Relaxed structures: R-3m GeSb2Te4(0001) on F-43m AlSb(111)A

4 cells of GeSb2Te4(0001) on 4 of AlSb(111)A, with [11-20] along [10-1]; the film is strained by +2.3% and +2.3% in the plane and −2.7% along its normal. The learned potential PET-MAD placed the film on the substrate, for up to three pairs of terminations. DFT then relaxed up to 6 Å on each side of the interface, with the rest of the substrate held and the rest of the film rigid, and the same atoms of each slab alone.

The interface (28 Al, 8 Ge, 44 Sb and 32 Te atoms), relaxed in r2SCAN+rVV10:
112
Lattice="8.7189 0 0 -4.3594 7.5508 0 0 0 64" pbc="T T F"
Al 0.002 5.039 7.287
Sb 4.36 2.517 8.023
Sb 0.002 2.628 8.398
Sb -2.088 6.24 8.4
Sb 2.092 6.245 8.397
Al 0.003 0.008 8.955
Al 4.361 0.185 9.278
Al 2.34 3.688 9.273
Al 6.38 3.685 9.273
Sb 0.001 0 11.73
Sb 4.36 0.008 11.927
Sb 2.188 3.77 11.923
Sb 6.532 3.77 11.923
Al 2.18 1.258 12.749
Al 6.539 1.258 12.749
Al 0 5.034 12.749
Al 4.359 5.034 12.749
Sb 2.18 1.258 15.419
Sb 6.539 1.258 15.419
Sb 0 5.034 15.419
Sb 4.359 5.034 15.419
Al 0 2.517 16.309
Al 4.359 2.517 16.309
Al -2.18 6.292 16.309
Al 2.18 6.292 16.309
Sb 0 2.517 18.979
Sb 4.359 2.517 18.979
Sb -2.18 6.292 18.979
Sb 2.18 6.292 18.979
Al 0 0 19.868
Al 4.359 0 19.868
Al -2.18 3.775 19.868
Al 2.18 3.775 19.868
Sb 0 0 22.538
Sb 4.359 0 22.538
Sb -2.18 3.775 22.538
Sb 2.18 3.775 22.538
Al 2.18 1.258 23.428
Al 6.539 1.258 23.428
Al 0 5.034 23.428
Al 4.359 5.034 23.428
Sb 2.167 1.25 26.09
Sb 6.554 1.247 26.089
Sb -0.009 5.036 26.118
Sb 4.358 5.045 26.09
Al 4.361 2.513 26.922
Al 0.002 2.513 27.029
Al -2.191 6.295 27.042
Al 2.181 6.288 27.029
Sb 4.389 2.494 29.612
Sb 0.017 2.218 29.703
Sb 2.441 6.417 29.704
Sb -2.474 6.456 29.714
Al -2.027 3.862 30.04
Al -0.005 7.367 30.04
Al 2.09 3.82 30.07
Te 8.689 0.013 32.676
Te 4.344 0.01 32.848
Te 6.52 3.778 32.848
Te 2.169 3.778 32.854
Sb 2.067 1.23 34.482
Sb 6.584 1.231 34.482
Sb -0.042 5.056 34.504
Sb 4.326 5.142 34.483
Te -0.012 2.521 36.412
Te 4.343 2.523 36.435
Te -2.196 6.298 36.403
Te 2.167 6.294 36.412
Ge 4.327 0.018 38.069
Ge 8.687 0.018 38.069
Ge 2.147 3.793 38.069
Ge 6.507 3.793 38.069
Te 2.147 1.273 39.726
Te 6.507 1.273 39.726
Te -0.032 5.049 39.726
Te 4.327 5.049 39.726
Sb -0.035 2.536 41.686
Sb 4.324 2.536 41.686
Sb -2.215 6.311 41.686
Sb 2.145 6.311 41.686
Te 4.325 0.016 43.34
Te 8.685 0.016 43.34
Te 2.146 3.792 43.34
Te 6.505 3.792 43.34
Te 2.152 1.269 46.169
Te 6.512 1.269 46.169
Te -0.027 5.044 46.169
Te 4.332 5.044 46.169
Sb -0.03 2.53 47.824
Sb 4.33 2.53 47.824
Sb -2.209 6.306 47.824
Sb 2.15 6.306 47.824
Te 4.33 0.012 49.784
Te 8.689 0.012 49.784
Te 2.15 3.787 49.784
Te 6.51 3.787 49.784
Ge 2.147 1.276 51.442
Ge 6.507 1.276 51.442
Ge -0.032 5.051 51.442
Ge 4.327 5.051 51.442
Te -0.029 2.532 53.07
Te 4.331 2.532 53.07
Te -2.208 6.307 53.07
Te 2.151 6.307 53.07
Sb 4.333 0.018 55.044
Sb 8.693 0.018 55.044
Sb 2.153 3.793 55.044
Sb 6.513 3.793 55.044
Te 2.152 1.272 56.699
Te 6.512 1.272 56.699
Te -0.027 5.047 56.699
Te 4.332 5.047 56.699

The strained slab of R-3m GeSb2Te4(0001) alone (8 Ge, 16 Sb and 32 Te atoms), relaxed in r2SCAN+rVV10:
56
Lattice="8.7189 0 0 -4.3594 7.5508 0 0 0 38.4" pbc="T T F"
Te -2.166 3.762 7.243
Te 2.193 3.761 7.238
Te -4.346 7.537 7.24
Te 0.013 7.537 7.239
Sb 2.154 1.27 8.899
Sb 6.513 1.269 8.9
Sb -0.025 5.046 8.9
Sb 4.332 5.046 8.9
Te 0.016 2.501 10.859
Te 4.376 2.501 10.859
Te -2.164 6.276 10.859
Te 2.196 6.276 10.86
Ge 4.35 0.001 12.512
Ge 8.709 0.001 12.512
Ge 2.17 3.776 12.512
Ge 6.53 3.776 12.512
Te 2.17 1.257 14.169
Te 6.529 1.257 14.169
Te -0.01 5.032 14.169
Te 4.35 5.032 14.169
Sb -0.012 2.519 16.129
Sb 4.347 2.519 16.129
Sb -2.192 6.295 16.129
Sb 2.167 6.295 16.129
Te 4.348 0 17.784
Te 8.707 0 17.784
Te 2.168 3.775 17.784
Te 6.528 3.775 17.784
Te 2.175 1.252 20.612
Te 6.534 1.252 20.612
Te -0.005 5.028 20.612
Te 4.355 5.028 20.612
Sb -0.007 2.514 22.267
Sb 4.353 2.514 22.267
Sb -2.187 6.289 22.267
Sb 2.173 6.289 22.267
Te 2.173 3.771 24.228
Te 6.532 3.771 24.228
Te -0.007 7.546 24.228
Te 4.353 7.546 24.228
Ge 2.17 1.26 25.886
Ge 6.53 1.26 25.886
Ge -0.01 5.035 25.886
Ge 4.35 5.035 25.886
Te -0.006 2.516 27.513
Te 4.354 2.516 27.513
Te -2.185 6.291 27.513
Te 2.174 6.291 27.513
Sb 4.356 0.002 29.488
Sb 8.715 0.002 29.488
Sb 2.176 3.777 29.488
Sb 6.535 3.777 29.488
Te 2.175 1.255 31.142
Te 6.534 1.255 31.142
Te -0.005 5.031 31.142
Te 4.355 5.031 31.142

The interface (28 Al, 8 Ge, 44 Sb and 32 Te atoms), relaxed in r2SCAN+rVV10:
112
Lattice="8.7189 0 0 -4.3594 7.5508 0 0 0 64" pbc="T T F"
Sb 4.359 2.458 7.239
Sb -2.126 6.327 7.244
Sb 2.126 6.329 7.247
Al 4.357 0.007 8.407
Al 2.756 4.11 8.479
Al 5.966 4.109 8.481
Al 4.362 6.901 8.48
Sb 0.003 0.021 11.069
Sb 4.361 0.006 11.087
Sb -2.167 3.775 11.07
Sb 2.175 3.778 11.07
Al 2.193 1.262 11.957
Al 6.529 1.259 11.956
Al 4.364 5.043 11.967
Al 0.002 5.053 11.956
Sb 2.18 1.258 14.636
Sb 6.539 1.258 14.636
Sb 0 5.034 14.636
Sb 4.359 5.034 14.636
Al 0 2.517 15.525
Al 4.359 2.517 15.525
Al -2.18 6.292 15.525
Al 2.18 6.292 15.525
Sb 0 2.517 18.195
Sb 4.359 2.517 18.195
Sb -2.18 6.292 18.195
Sb 2.18 6.292 18.195
Al 0 0 19.085
Al 4.359 0 19.085
Al -2.18 3.775 19.085
Al 2.18 3.775 19.085
Sb 0 0 21.755
Sb 4.359 0 21.755
Sb -2.18 3.775 21.755
Sb 2.18 3.775 21.755
Al 2.18 1.258 22.644
Al 6.539 1.258 22.644
Al 0 5.034 22.644
Al 4.359 5.034 22.644
Sb 2.18 1.258 25.314
Sb 6.539 1.258 25.314
Sb 0 5.034 25.314
Sb 4.359 5.034 25.314
Al 4.354 2.52 26.134
Al 0.016 2.523 26.245
Al -2.188 6.297 26.173
Al 2.182 6.275 26.246
Sb 4.438 2.466 28.762
Sb -2.183 6.291 28.824
Sb 0.129 2.507 28.952
Sb 2.257 6.182 28.955
Al -2.125 3.746 29.618
Al 0.053 7.509 29.616
Al 2.356 3.671 29.931
Al -4.351 7.549 29.854
Te 3.478 0.35 32.008
Te 5.773 4.352 32.008
Te 7.955 0.428 32.349
Sb 2.757 3.425 32.724
Te 0.034 4.991 33.128
Sb 5.152 2.049 33.596
Sb 0.549 2.383 34.329
Sb 2.54 5.841 34.353
Sb -2.082 6.219 34.962
Te 4.266 0.014 36.477
Te 6.464 3.825 36.478
Te 2.14 3.786 36.615
Te -4.342 7.524 36.672
Ge 2.159 1.256 38.181
Ge 6.518 1.256 38.181
Ge -0.021 5.032 38.181
Ge 4.338 5.032 38.181
Te -0.021 2.512 39.839
Te 4.338 2.512 39.839
Te -2.201 6.287 39.839
Te 2.159 6.287 39.839
Sb 2.156 3.775 41.799
Sb 6.515 3.775 41.799
Sb -0.024 7.55 41.799
Sb 4.336 7.55 41.799
Te 2.157 1.255 43.453
Te 6.516 1.255 43.453
Te -0.023 5.031 43.453
Te 4.337 5.031 43.453
Te -0.016 2.508 46.282
Te 4.343 2.508 46.282
Te -2.196 6.283 46.282
Te 2.164 6.283 46.282
Sb 2.161 3.769 47.937
Sb 6.521 3.769 47.937
Sb -0.018 7.545 47.937
Sb 4.341 7.545 47.937
Te 2.161 1.251 49.897
Te 6.521 1.251 49.897
Te -0.018 5.026 49.897
Te 4.341 5.026 49.897
Ge -0.021 2.515 51.555
Ge 4.338 2.515 51.555
Ge -2.201 6.29 51.555
Ge 2.159 6.29 51.555
Te 2.163 3.771 53.183
Te 6.522 3.771 53.183
Te -0.017 7.546 53.183
Te 4.342 7.546 53.183
Sb 2.164 1.257 55.157
Sb 6.524 1.257 55.157
Sb -0.015 5.032 55.157
Sb 4.344 5.032 55.157
Te -0.016 2.511 56.811
Te 4.343 2.511 56.811
Te -2.196 6.286 56.811
Te 2.163 6.286 56.811
